Relaxed structures: Fm-3m SnTe(100) on Fd-3m Si(111)

3 cells of SnTe(100) on 5 of Si(111), with [001] along [1-21]; the film is strained by +5.0% and +1.0% in the plane and −0.4% along its normal. The learned potential PET-MAD placed the film on the substrate, for up to three pairs of terminations. DFT then relaxed up to 6 Å on each side of the interface, with the rest of the substrate held and the rest of the film rigid, and the same atoms of each slab alone.

The interface (5 H, 80 Si, 21 Sn and 21 Te atoms), relaxed in r2SCAN+rVV10:
127
Lattice="0 6.6516 0 -9.6007 -3.3258 0 0 0 60.48" pbc="T T F"
H -9.589 -3.32 7.175
H -7.669 0.006 7.175
H -3.829 0.006 7.175
H -5.749 3.332 7.175
H -1.909 3.332 7.175
Si -9.592 -3.322 8.669
Si -7.672 0.004 8.669
Si -3.832 0.004 8.669
Si -5.752 3.33 8.669
Si -1.911 3.33 8.669
Si -7.673 -2.215 9.425
Si -9.593 1.111 9.425
Si -5.753 1.111 9.425
Si -1.913 1.111 9.425
Si -3.833 4.437 9.425
Si -7.671 -2.214 11.774
Si -9.591 1.112 11.774
Si -5.751 1.112 11.774
Si -1.911 1.112 11.774
Si -3.831 4.438 11.774
Si -9.591 -1.106 12.554
Si -5.751 -1.106 12.554
Si -7.671 2.22 12.554
Si -3.831 2.22 12.554
Si -1.911 5.546 12.554
Si -5.76 -1.109 14.901
Si -7.681 2.217 14.901
Si -3.84 2.217 14.901
Si 0 2.217 14.901
Si -1.92 5.543 14.901
Si -7.681 0 15.685
Si -3.84 0 15.685
Si 0 0 15.685
Si -5.76 3.326 15.685
Si -1.92 3.326 15.685
Si -7.681 0 18.036
Si -3.84 0 18.036
Si 0 0 18.036
Si -5.76 3.326 18.036
Si -1.92 3.326 18.036
Si -7.681 -2.217 18.82
Si -5.76 1.109 18.82
Si -1.92 1.109 18.82
Si -3.84 4.434 18.82
Si 0 4.434 18.82
Si -7.681 -2.217 21.172
Si -5.76 1.109 21.172
Si -1.92 1.109 21.172
Si -3.84 4.434 21.172
Si 0 4.434 21.172
Si -5.76 -1.109 21.956
Si -7.681 2.217 21.956
Si -3.84 2.217 21.956
Si 0 2.217 21.956
Si -1.92 5.543 21.956
Si -5.76 -1.109 24.307
Si -7.681 2.217 24.307
Si -3.84 2.217 24.307
Si 0 2.217 24.307
Si -1.92 5.543 24.307
Si -7.681 0 25.091
Si -3.84 0 25.091
Si 0 0 25.091
Si -5.76 3.326 25.091
Si -1.92 3.326 25.091
Si -7.674 -0.002 27.424
Si -5.752 3.329 27.435
Si -1.927 3.303 27.447
Si -3.827 -0.001 27.473
Si -0.017 0.003 27.459
Si -7.676 -2.215 28.198
Si -9.599 1.089 28.185
Si -5.767 1.116 28.212
Si -3.834 4.42 28.246
Si -1.919 1.114 28.325
Si -7.682 -2.178 30.544
Si -0.012 4.403 30.522
Si -5.759 1.141 30.564
Si -3.821 4.396 30.61
Si -1.917 1.12 30.728
Si -5.734 -1.084 31.293
Si -7.729 2.25 31.268
Si -1.893 5.506 31.36
Si -9.546 -1.091 31.467
Si -3.889 2.202 31.503
Te -5.64 -0.904 33.828
Te -8.146 2.478 33.801
Sn -1.441 4.778 33.866
Sn -8.871 -1.206 34.127
Sn -4.651 1.921 34.123
Te -2.02 0.787 34.721
Sn -8.602 -0.27 37.385
Sn -5.33 3.065 37.415
Sn -2.162 -0.127 37.569
Te -5.313 0.12 37.575
Te -8.568 3.43 37.578
Te -2.136 3.498 37.553
Te -8.561 0.117 40.621
Sn -5.361 0.117 40.621
Te -2.161 0.117 40.621
Sn -8.561 3.443 40.621
Te -5.361 3.443 40.621
Sn -2.161 3.443 40.621
Sn -8.561 0.117 43.778
Te -5.361 0.117 43.778
Sn -2.161 0.117 43.778
Te -8.561 3.443 43.778
Sn -5.361 3.443 43.778
Te -2.161 3.443 43.778
Te -8.561 0.117 46.935
Sn -5.361 0.117 46.935
Te -2.161 0.117 46.935
Sn -8.561 3.443 46.935
Te -5.361 3.443 46.935
Sn -2.161 3.443 46.935
Te -5.355 -0.072 50.204
Sn -8.567 0.139 50.242
Sn -2.167 0.139 50.242
Te -8.555 3.254 50.204
Te -2.155 3.254 50.204
Sn -5.367 3.465 50.242
Te -8.552 -0.082 53.244
Te -2.152 -0.082 53.244
Sn -5.381 0.235 53.177
Te -5.352 3.244 53.244
Sn -8.581 3.561 53.177
Sn -2.18 3.561 53.177

The strained slab of Fm-3m SnTe(100) alone (21 Sn and 21 Te atoms), relaxed in r2SCAN+rVV10:
42
Lattice="0 6.6516 0 -9.6007 -3.3258 0 0 0 32" pbc="T T F"
Te -8.5 -0.18 6.524
Te -2.072 -0.036 6.52
Te -5.265 3.489 6.524
Sn -5.466 -0.185 6.622
Sn -8.642 3.486 6.625
Sn -2.233 3.626 6.623
Sn -8.557 0.1 9.539
Sn -2.161 0.173 9.53
Sn -5.359 3.246 9.535
Te -5.285 0.091 9.592
Te -8.49 3.228 9.593
Te -2.085 3.303 9.591
Te -8.539 0.045 12.838
Sn -5.339 0.045 12.838
Te -2.139 0.045 12.838
Sn -8.539 3.371 12.838
Te -5.339 3.371 12.838
Sn -2.139 3.371 12.838
Sn -8.539 0.045 15.995
Te -5.339 0.045 15.995
Sn -2.139 0.045 15.995
Te -8.539 3.371 15.995
Sn -5.339 3.371 15.995
Te -2.139 3.371 15.995
Te -8.539 0.045 19.151
Sn -5.339 0.045 19.151
Te -2.139 0.045 19.151
Sn -8.539 3.371 19.151
Te -5.339 3.371 19.151
Sn -2.139 3.371 19.151
Te -5.333 -0.144 22.42
Te -8.533 3.182 22.42
Te -2.132 3.182 22.42
Sn -8.545 0.067 22.459
Sn -2.145 0.067 22.459
Sn -5.345 3.393 22.459
Sn -5.359 0.163 25.393
Sn -8.559 3.489 25.393
Sn -2.158 3.489 25.393
Te -8.53 -0.154 25.461
Te -2.13 -0.154 25.461
Te -5.33 3.172 25.461
